Relaxed surfaces of SnFe4Ni15 (P4/m)

Miller indices refer to the conventional cell with roughly a = 7.9 Å, c = 3.6 Å. A slab's termination, or an adsorbate's site, needn't be the most stable one. Unless it was free, the lattice is the bulk crystal's, which may come from another functional.

A (221) slab (20 Fe, 75 Ni and 5 Sn atoms, net moment 113.4 μB), relaxed in r2SCAN with the first 40 atoms held:
100
Lattice="10.6598 0 0 4.7362 9.5499 0 0 0 25.3725" pbc="T T F"
Fe 2.369 4.094 10.591
Ni 10.053 8.97 10.645
Ni 7.108 1.103 10.826
Ni 4.146 5.878 10.826
Ni 8.898 2.785 11.008
Fe 5.923 7.662 11.062
Ni 10.73 4.542 11.284
Ni 7.697 9.433 11.285
Fe 4.72 1.628 11.474
Ni 12.503 6.375 11.547
Ni 6.468 3.326 11.621
Ni 14.239 8.144 11.728
Ni 0.594 0.368 11.928
Sn 8.292 5.143 11.928
Ni 2.344 2.142 12.128
Ni 10.115 6.96 12.235
Ni 4.08 3.911 12.309
Fe 11.864 8.659 12.383
Ni 8.886 0.853 12.571
Ni 5.854 5.744 12.573
Fe 10.66 2.625 12.795
Ni 7.685 7.502 12.848
Ni 12.438 4.409 13.03
Ni 9.476 9.184 13.03
Ni 6.53 1.316 13.212
Fe 3.555 6.193 13.265
Ni 8.362 3.073 13.487
Ni 5.329 7.965 13.489
Fe 2.352 0.159 13.678
Ni 4.1 1.857 13.825
Ni 10.135 4.906 13.751
Ni 11.871 6.675 13.932
Sn 5.924 3.674 14.132
Ni 13.622 8.449 14.132
Ni 10.636 0.673 14.332
Ni 7.747 5.491 14.439
Ni 1.712 2.442 14.513
Fe 9.496 7.19 14.586
Ni 3.486 4.275 14.776
Ni 11.255 8.934 14.775
Ni 6.559 9.335 7.29
Sn 13.026 8.093 7.412
Ni 3.566 1.541 7.475
Ni 5.309 3.337 7.672
Ni 10.134 0.338 7.889
Ni 7.025 5.116 7.855
Fe 1.233 2.003 8.04
Ni 8.674 6.971 8.012
Ni 10.602 8.771 8.244
Ni 2.975 3.776 8.25
Fe 4.736 5.577 8.437
Ni 7.724 0.877 8.483
Ni 9.516 2.543 8.66
Ni 6.438 7.348 8.681
Ni 11.322 4.183 8.861
Fe 8.303 9.147 8.881
Ni 5.361 1.388 9.113
Ni 13.121 6.035 9.062
Fe 7.135 3.102 9.232
Ni 4.161 7.836 9.324
Ni 8.868 4.79 9.389
Sn 10.686 6.577 9.529
Ni 1.183 0.047 9.556
Ni 2.962 1.831 9.768
Ni 4.727 3.621 9.954
Ni 12.463 8.404 10.014
Ni 6.455 5.378 10.134
Fe 9.469 0.572 10.175
Ni 11.252 2.311 10.395
Ni 8.249 7.213 10.387
Fe 8.295 1.163 15.004
Ni 5.32 6.036 15.031
Ni 10.057 2.936 15.225
Ni 7.106 7.733 15.214
Ni 8.885 9.451 15.403
Fe 11.843 4.705 15.456
Ni 5.955 1.626 15.713
Ni 13.607 6.512 15.653
Fe 4.735 8.273 15.865
Ni 7.731 3.457 16
Ni 1.72 0.449 16.087
Ni 9.476 5.192 16.15
Ni 11.239 6.988 16.346
Ni 12.982 8.761 16.546
Ni 5.367 4.074 16.6
Ni 10.046 0.981 16.732
Sn 3.611 2.217 16.675
Fe 7.102 5.732 16.761
Ni 11.77 2.771 16.942
Ni 8.871 7.399 16.897
Fe 10.613 9.214 17.123
Ni 2.919 4.624 17.177
Ni 7.746 1.429 17.305
Ni 4.708 6.297 17.357
Fe 9.519 3.216 17.534
Ni 6.487 7.922 17.517
Ni 11.277 5.012 17.729
Ni 8.261 9.494 17.714
Fe 13.061 6.824 17.948
Ni 14.833 8.517 18.097

A (121) slab (20 Fe, 75 Ni and 5 Sn atoms, net moment 114.6 μB), relaxed in r2SCAN with the first 40 atoms held:
100
Lattice="8.7044 0 0 2.9001 10.2577 0 0 0 25.715" pbc="T T F"
Ni 2.157 0.072 10.937
Ni 8.057 8.196 10.947
Ni 3.625 2.049 10.987
Ni 7.977 2.049 10.987
Ni 5.093 4.027 11.037
Ni 9.396 4.108 11
Ni 6.611 6.08 10.998
Ni 2.093 6.161 11.028
Ni 3.539 8.277 10.977
Ni 9.458 10.248 10.975
Fe 8.704 0.017 12.227
Ni 4.408 0.053 12.165
Fe 5.824 2.042 12.236
Ni 1.447 2.077 12.223
Sn 5.8 8.204 12.244
Ni 10.152 8.204 12.244
Fe 2.876 4.108 12.251
Ni 7.253 4.073 12.265
Ni 4.292 6.097 12.322
Fe 8.701 6.133 12.26
Ni 3.607 2.123 13.45
Ni 2.089 0.07 13.489
Ni 8.008 2.042 13.488
Ni 5.075 4.1 13.5
Ni 9.427 4.1 13.5
Ni 6.543 6.078 13.55
Ni 2.142 6.159 13.512
Ni 8.061 8.131 13.51
Ni 3.543 8.212 13.54
Ni 9.507 10.247 13.46
Fe 1.449 2.068 14.74
Ni 5.858 2.104 14.678
Ni 2.897 4.128 14.735
Fe 7.274 4.093 14.749
Ni 8.704 6.124 14.777
Fe 4.326 6.159 14.764
Ni 5.742 8.147 14.835
Fe 10.151 8.184 14.773
Sn 7.25 10.255 14.756
Ni 11.602 10.255 14.756
Sn 2.901 4.108 6.992
Fe 8.696 0.036 7.346
Ni 4.386 6.193 7.255
Fe 8.697 6.16 7.344
Fe 5.809 8.21 7.326
Ni 10.141 8.239 7.347
Ni 1.417 2.046 7.371
Fe 5.814 2.016 7.377
Ni 7.265 4.081 7.365
Ni 7.26 10.24 7.387
Ni 2.167 0.011 8.424
Ni 5.121 4.042 8.423
Ni 2.113 6.191 8.403
Ni 6.586 6.156 8.379
Ni 7.995 8.193 8.428
Ni 3.616 8.275 8.36
Ni 6.538 0 8.452
Ni 3.634 2.019 8.479
Ni 7.963 2.048 8.463
Ni 9.389 4.11 8.483
Fe 4.368 0.01 9.734
Ni 8.705 0.016 9.711
Ni 5.802 2.035 9.746
Fe 1.436 2.061 9.747
Fe 7.25 4.085 9.746
Ni 8.705 6.146 9.721
Fe 10.158 8.207 9.723
Ni 5.851 8.274 9.656
Ni 2.845 4.045 9.763
Sn 4.343 6.149 9.752
Ni 2.107 0 16.015
Ni 7.998 2.049 15.968
Ni 3.597 2.124 15.993
Ni 5.082 4.139 15.967
Ni 9.432 4.099 15.969
Ni 2.166 6.146 15.971
Ni 6.534 6.138 16
Ni 7.994 8.121 16.037
Ni 3.596 8.215 15.988
Ni 9.491 10.214 16.019
Ni 1.444 2.055 17.164
Fe 2.892 4.139 17.236
Ni 4.347 6.224 17.209
Ni 10.151 8.124 17.238
Ni 7.288 4.128 17.265
Fe 8.714 6.106 17.311
Fe 5.785 8.23 17.327
Fe 2.898 10.225 17.264
Ni 7.211 10.21 17.387
Sn 5.798 2.045 17.589
Ni 2.096 0.038 18.393
Ni 8.174 1.968 18.416
Ni 3.417 2.141 18.425
Ni 9.496 4.066 18.365
Ni 4.947 4.281 18.402
Ni 2.204 6.124 18.373
Ni 6.512 6.187 18.369
Ni 7.988 8.136 18.401
Ni 3.599 8.223 18.38
Ni 9.539 10.065 18.438

A (101) slab (16 Fe, 60 Ni and 4 Sn atoms, net moment 90.1 μB), relaxed in r2SCAN with the first 30 atoms held:
80
Lattice="7.9464 0 0 0 8.7044 0 0 0 27.1791" pbc="T T F"
Sn 0 2.9 11.318
Ni 0 7.252 11.318
Ni 5.56 6.558 11.629
Ni 5.474 2.157 11.651
Fe 3.177 1.426 11.978
Ni 3.213 5.803 11.966
Ni 0.814 0.643 12.328
Ni 0.858 5.161 12.253
Fe 6.331 -0.001 12.615
Ni 6.264 4.408 12.59
Ni 3.973 3.625 12.94
Ni 3.973 7.977 12.94
Ni 1.682 2.842 13.29
Fe 1.615 7.251 13.265
Ni 7.089 2.089 13.627
Ni 7.133 6.607 13.552
Ni 4.733 1.447 13.914
Fe 4.769 5.824 13.903
Ni 2.473 5.093 14.23
Ni 2.386 0.692 14.251
Sn 0 4.35 14.562
Ni 0 8.702 14.562
Ni 5.474 3.607 14.894
Ni 5.56 8.008 14.872
Fe 3.177 2.876 15.221
Ni 3.213 7.253 15.209
Ni 0.858 6.611 15.497
Ni 0.814 2.093 15.571
Ni 6.264 5.858 15.833
Fe 6.331 1.449 15.859
Ni 7.086 7.888 7.301
Fe 4.721 2.882 7.606
Ni 4.732 7.261 7.609
Sn 7.945 1.532 7.776
Ni 2.454 2.257 7.925
Ni 2.399 6.563 7.904
Ni 0.008 5.853 8.194
Ni 5.499 0.726 8.408
Ni 5.55 5.1 8.463
Fe 3.16 0.033 8.685
Ni 3.232 4.383 8.743
Ni 0.851 3.719 8.996
Ni 0.81 7.957 9.074
Ni 6.33 2.933 9.306
Fe 6.346 7.248 9.407
Ni 3.986 2.16 9.732
Ni 3.961 6.536 9.73
Ni 1.634 1.382 10.036
Fe 1.598 5.799 10.016
Ni 7.114 0.662 10.346
Ni 7.127 5.13 10.336
Fe 4.772 4.365 10.642
Ni 4.741 0.003 10.682
Ni 2.465 3.64 10.996
Ni 2.384 7.956 11.007
Ni 3.97 0.725 16.152
Ni 3.958 5.072 16.168
Ni 1.667 4.317 16.55
Fe 1.619 8.688 16.525
Ni 7.146 8.03 16.78
Ni 7.102 3.568 16.86
Ni 4.738 2.915 17.123
Fe 4.772 7.287 17.129
Ni 2.398 2.151 17.458
Ni 2.43 6.529 17.461
Ni 0.012 1.449 17.771
Sn 7.846 5.764 18.012
Ni 5.538 0.771 18.059
Ni 5.439 5.052 18.1
Ni 3.194 8.689 18.428
Fe 3.212 4.262 18.546
Ni 0.85 3.513 18.782
Ni 0.845 8.028 18.774
Fe 6.314 2.936 19.03
Ni 6.224 7.414 19.031
Ni 3.994 2.102 19.271
Ni 3.987 6.525 19.269
Fe 1.606 1.438 19.597
Ni 1.794 5.826 19.656
Ni 7.146 0.81 19.848

A (230) slab (20 Fe, 75 Ni and 5 Sn atoms, net moment 113.3 μB), relaxed in r2SCAN with the first 44 atoms held:
100
Lattice="3.5527 0 0 0 28.6511 0 0 0 27.2556" pbc="T T F"
Fe 0 13.642 11.314
Ni 1.776 28.011 11.3
Ni 0 1.102 11.548
Ni 1.776 15.427 11.548
Ni 1.776 2.844 11.796
Fe 0 17.213 11.782
Ni 1.776 18.981 12.01
Ni 0 4.563 12.052
Fe 0 20.704 12.231
Ni 1.776 6.392 12.321
Ni 1.776 22.368 12.43
Ni 0 8.218 12.495
Ni 1.776 9.918 12.65
Sn 0 24.243 12.65
Ni 0 11.618 12.805
Ni 1.776 26.119 12.869
Ni 1.776 13.443 12.978
Fe 0 27.783 13.069
Ni 0 15.272 13.248
Ni 1.776 0.854 13.29
Fe 0 2.623 13.518
Ni 1.776 16.991 13.504
Ni 1.776 4.408 13.752
Ni 0 18.733 13.752
Fe 0 6.193 13.985
Ni 1.776 20.475 14
Ni 1.776 7.962 14.214
Ni 0 22.195 14.256
Fe 0 9.684 14.435
Ni 1.776 24.024 14.525
Ni 1.776 11.348 14.634
Ni 0 25.849 14.698
Sn 0 13.224 14.854
Ni 1.776 27.549 14.854
Ni 0 0.598 15.009
Ni 1.776 15.099 15.073
Ni 1.776 2.423 15.182
Fe 0 16.763 15.273
Ni 0 4.253 15.452
Ni 1.776 18.485 15.494
Ni 1.776 5.972 15.708
Fe 0 20.254 15.722
Ni 0 7.714 15.956
Ni 1.776 22.039 15.956
Ni 0 23.192 7.315
Ni 1.776 24.896 7.532
Ni 0 26.645 7.724
Ni 1.776 28.435 7.941
Sn 0 17.546 8.149
Ni 0 1.515 8.191
Ni 1.776 3.179 8.403
Ni 1.776 19.425 8.583
Fe 0 21.141 8.664
Ni 1.776 22.843 8.88
Fe 0 24.688 9.122
Ni 1.776 26.481 9.368
Ni 0 12.162 9.501
Fe 0 28.223 9.554
Ni 1.776 13.846 9.715
Ni 1.776 1.331 9.843
Ni 0 15.614 9.891
Fe 0 3.13 10.018
Ni 1.776 17.396 10.098
Sn 0 6.643 10.184
Ni 1.776 4.789 10.319
Ni 0 19.201 10.288
Ni 1.776 20.926 10.448
Ni 0 22.629 10.604
Ni 1.776 8.406 10.798
Ni 1.776 24.46 10.787
Fe 0 10.105 10.852
Ni 1.776 11.821 11.082
Ni 0 26.292 11.062
Ni 1.776 9.455 16.181
Fe 0 23.872 16.253
Ni 0 11.184 16.436
Ni 1.776 25.614 16.375
Fe 0 27.312 16.607
Ni 1.776 0.394 16.715
Ni 1.776 13.018 16.727
Ni 0 14.822 16.896
Ni 1.776 16.535 17.039
Ni 1.776 4.043 17.138
Ni 0 18.308 17.223
Sn 0 2.17 17.302
Ni 1.776 20.044 17.411
Fe 0 5.719 17.479
Ni 0 21.788 17.575
Ni 1.776 7.431 17.692
Ni 1.776 23.503 17.789
Fe 0 9.241 17.902
Ni 1.776 11.035 18.114
Fe 0 12.858 18.434
Ni 1.776 14.606 18.592
Fe 0 16.36 18.735
Ni 1.776 18.027 18.843
Ni 0 7.363 19.306
Ni 1.776 9.056 19.516
Ni 0 10.779 19.739
Ni 1.776 12.487 19.967

A (120) slab (12 Fe, 45 Ni and 3 Sn atoms, net moment 67.2 μB), relaxed in r2SCAN with the first 20 atoms held:
60
Lattice="3.5527 0 0 0 17.7686 0 0 0 23.2991" pbc="T T F"
Ni 0 1.706 10.748
Ni 1.776 3.539 10.694
Ni 0 5.387 10.734
Ni 1.776 0 10.805
Ni 1.776 7.125 10.775
Ni 0 8.884 10.805
Ni 1.776 10.644 10.835
Ni 0 12.381 10.876
Ni 1.776 14.23 10.916
Ni 0 16.063 10.862
Ni 1.776 1.666 12.597
Sn 0 3.554 12.582
Ni 1.776 5.442 12.567
Fe 0 7.118 12.558
Ni 1.776 8.854 12.564
Fe 0 10.638 12.571
Ni 1.776 12.438 12.582
Fe 0 14.238 12.592
Ni 1.776 16.022 12.599
Fe 0 17.758 12.605
Ni 1.776 14.201 7.227
Ni 1.776 0.058 7.316
Ni 0 12.3 7.296
Ni 0 16.103 7.269
Ni 0 1.798 7.357
Ni 1.776 3.562 7.37
Ni 0 5.343 7.371
Ni 1.776 7.122 7.371
Ni 0 8.877 7.38
Ni 1.776 10.593 7.355
Fe 0 0.019 8.98
Ni 1.776 1.762 9.028
Fe 0 3.556 8.981
Ni 1.776 5.35 9.025
Fe 0 7.121 8.998
Fe 0 10.627 9.028
Ni 1.776 12.319 9.035
Sn 0 14.211 9.003
Ni 1.776 16.102 9.006
Ni 1.776 8.881 9.061
Ni 1.776 7.12 14.337
Ni 0 8.862 14.308
Ni 1.776 10.654 14.283
Ni 0 12.458 14.302
Ni 1.776 14.225 14.31
Ni 0 15.997 14.341
Ni 0 1.706 14.441
Ni 0 5.393 14.408
Ni 1.776 17.749 14.385
Ni 1.776 3.549 14.488
Ni 1.776 5.379 16.041
Ni 1.776 8.827 16.021
Ni 1.776 12.516 16.002
Ni 1.776 15.962 16.001
Ni 1.776 1.735 16.067
Fe 0 3.561 16.147
Fe 0 7.106 16.102
Fe 0 14.257 16.064
Fe 0 17.71 16.143
Sn 0 10.669 16.419

A (130) slab (20 Fe, 75 Ni and 5 Sn atoms, net moment 112.9 μB), relaxed in r2SCAN with the first 48 atoms held:
100
Lattice="3.5527 0 0 0 25.1286 0 0 0 28.7622" pbc="T T F"
Ni 1.776 2.294 11.379
Fe 0 0.527 11.624
Ni 0 12.989 11.571
Ni 1.776 11.308 11.868
Ni 1.776 23.872 11.868
Fe 0 22.088 12.112
Ni 0 9.627 12.166
Ni 1.776 20.322 12.358
Ni 1.776 7.82 12.479
Fe 0 18.602 12.597
Ni 0 5.985 12.7
Ni 1.776 16.944 12.843
Ni 1.776 4.259 12.905
Ni 0 2.513 13.125
Sn 0 15.077 13.125
Ni 1.776 0.767 13.344
Ni 1.776 13.21 13.406
Ni 0 24.17 13.549
Fe 0 11.552 13.652
Ni 1.776 22.334 13.77
Ni 1.776 9.832 13.892
Fe 0 8.066 14.137
Ni 0 20.527 14.084
Ni 1.776 6.282 14.381
Ni 1.776 18.846 14.381
Fe 0 4.498 14.625
Ni 0 17.166 14.679
Ni 1.776 2.732 14.871
Ni 1.776 15.359 14.992
Fe 0 1.012 15.11
Ni 0 13.523 15.213
Ni 1.776 11.797 15.418
Ni 1.776 24.483 15.356
Ni 0 10.051 15.638
Sn 0 22.616 15.638
Ni 1.776 8.306 15.857
Ni 1.776 20.749 15.919
Ni 0 6.58 16.062
Fe 0 19.091 16.165
Ni 1.776 4.744 16.283
Ni 1.776 17.371 16.404
Ni 0 2.937 16.596
Fe 0 15.604 16.65
Ni 1.776 1.256 16.894
Ni 1.776 13.821 16.894
Fe 0 12.037 17.138
Ni 0 24.704 17.191
Ni 1.776 10.271 17.383
Ni 0 19.571 7.289
Ni 1.776 17.882 7.527
Ni 0 16.129 7.757
Sn 0 0.062 8.01
Ni 1.776 14.376 8.025
Ni 0 12.671 8.252
Ni 1.776 23.328 8.498
Fe 0 21.618 8.626
Ni 1.776 19.926 8.867
Fe 0 18.121 9.124
Ni 1.776 16.368 9.399
Ni 1.776 3.732 9.523
Fe 0 14.582 9.61
Ni 0 2.038 9.721
Ni 1.776 0.29 9.944
Ni 1.776 12.742 9.857
Fe 0 11.023 10.084
Ni 0 23.604 10.186
Sn 0 7.503 10.355
Ni 1.776 21.857 10.394
Ni 1.776 9.367 10.474
Ni 0 20.118 10.62
Ni 1.776 18.377 10.857
Ni 1.776 5.747 10.967
Fe 0 4.073 11.117
Ni 0 16.645 11.064
Ni 1.776 14.796 11.28
Ni 1.776 22.902 17.494
Fe 0 8.503 17.657
Ni 0 21.059 17.699
Ni 1.776 6.823 17.797
Ni 1.776 19.326 17.907
Ni 0 17.585 18.132
Ni 1.776 3.189 18.292
Ni 1.776 15.84 18.344
Sn 0 5.056 18.404
Ni 0 14.044 18.589
Fe 0 1.487 18.653
Ni 1.776 12.294 18.822
Ni 1.776 24.919 18.87
Ni 0 10.551 19.008
Ni 1.776 8.874 19.246
Fe 0 23.212 19.191
Ni 1.776 21.356 19.356
Fe 0 19.565 19.622
Ni 1.776 17.76 19.883
Fe 0 16.032 20.096
Ni 1.776 14.363 20.176
Ni 1.776 23.236 20.773
Ni 0 21.533 20.986
Ni 1.776 19.805 21.221
Ni 0 18.097 21.453

A (110) slab (8 Fe, 30 Ni and 2 Sn atoms, net moment 45.3 μB), relaxed in r2SCAN with the first 16 atoms held:
40
Lattice="3.5527 0 0 0 11.2379 0 0 0 24.9348" pbc="T T F"
Ni 1.776 0.583 10.38
Ni 1.776 6.204 10.516
Ni 0 2.324 11.003
Fe 0 7.849 11.071
Ni 1.776 3.959 11.591
Ni 1.776 9.442 11.593
Sn 0 0 12.176
Ni 0 5.619 12.176
Ni 1.776 1.796 12.759
Ni 1.776 7.279 12.761
Fe 0 3.389 13.281
Ni 0 8.914 13.349
Ni 1.776 5.034 13.835
Ni 1.776 10.655 13.972
Fe 0 6.724 14.406
Ni 0 1.173 14.5
Ni 1.776 1.742 7.296
Ni 1.776 7.331 7.316
Ni 0 3.379 7.827
Fe 0 8.94 7.755
Ni 1.776 10.631 8.242
Ni 1.776 5.066 8.317
Fe 0 1.088 8.729
Ni 0 6.733 8.849
Ni 1.776 2.832 9.385
Ni 1.776 8.428 9.384
Fe 0 4.536 9.92
Ni 0 10.085 9.859
Ni 1.776 2.816 14.986
Ni 1.776 8.39 14.967
Ni 0 4.476 15.482
Fe 0 10.113 15.558
Ni 1.776 6.201 16.026
Ni 1.776 0.631 16.15
Ni 0 7.907 16.572
Fe 0 2.253 16.692
Ni 1.776 3.919 17.11
Ni 1.776 9.604 17.078
Ni 0 11.215 17.623
Sn 0 5.673 17.909

A (101) slab (16 Fe, 60 Ni and 4 Sn atoms, net moment 90 μB), relaxed in r2SCAN with the first 30 atoms held:
80
Lattice="7.9464 0 0 0 8.7044 0 0 0 27.8562" pbc="T T F"
Ni 5.56 6.558 11.629
Ni 5.474 2.157 11.651
Fe 3.177 1.426 11.978
Ni 3.213 5.803 11.966
Ni 0.814 0.643 12.328
Ni 0.858 5.161 12.253
Fe 6.331 -0.001 12.615
Ni 6.264 4.408 12.59
Ni 3.973 3.625 12.94
Ni 3.973 7.977 12.94
Ni 1.682 2.842 13.29
Fe 1.615 7.251 13.265
Ni 7.089 2.089 13.627
Ni 7.133 6.607 13.552
Ni 4.733 1.447 13.914
Fe 4.769 5.824 13.903
Ni 2.473 5.093 14.23
Ni 2.386 0.692 14.251
Sn 0 4.35 14.562
Ni 0 8.702 14.562
Ni 5.474 3.607 14.894
Ni 5.56 8.008 14.872
Fe 3.177 2.876 15.221
Ni 3.213 7.253 15.209
Ni 0.858 6.611 15.497
Ni 0.814 2.093 15.571
Ni 6.264 5.858 15.833
Fe 6.331 1.449 15.859
Ni 3.973 0.723 16.183
Ni 3.973 5.075 16.183
Ni 7.086 7.957 7.323
Ni 4.732 7.276 7.62
Sn 0.045 1.565 7.889
Ni 2.415 6.548 7.913
Ni 0.009 5.866 8.21
Ni 5.505 0.706 8.492
Ni 5.567 5.146 8.511
Ni 3.226 4.387 8.824
Fe 3.18 8.69 8.782
Ni 0.848 3.716 9.022
Ni 0.821 7.973 9.07
Ni 6.264 2.946 9.316
Fe 6.345 7.257 9.408
Ni 3.965 2.169 9.707
Ni 3.967 6.532 9.744
Ni 1.66 1.418 9.984
Fe 1.606 5.798 10.018
Ni 7.132 5.136 10.343
Ni 7.12 0.665 10.372
Fe 4.769 4.346 10.647
Ni 4.736 0.005 10.689
Ni 2.464 3.622 10.994
Ni 2.38 7.965 11.013
Sn 7.941 2.896 11.296
Ni 0.004 7.263 11.329
Fe 1.604 8.689 16.504
Ni 1.67 4.318 16.552
Ni 7.152 8.024 16.775
Ni 7.094 3.556 16.881
Ni 4.739 2.921 17.14
Fe 4.779 7.272 17.133
Ni 2.387 2.157 17.452
Ni 2.438 6.522 17.46
Ni 0.018 1.449 17.772
Sn 7.876 5.737 18.017
Ni 5.576 0.779 18.076
Ni 5.439 5.065 18.127
Ni 3.197 0.007 18.399
Fe 3.19 4.311 18.548
Ni 0.85 3.496 18.798
Ni 0.817 8.037 18.76
Fe 6.295 2.906 19.095
Ni 6.277 7.385 19.059
Ni 3.966 2.139 19.283
Ni 4.029 6.598 19.344
Fe 1.653 1.438 19.673
Ni 1.792 5.838 19.698
Ni 7.171 0.768 19.898
Fe 4.764 0.114 20.243
Ni 2.48 8.028 20.517
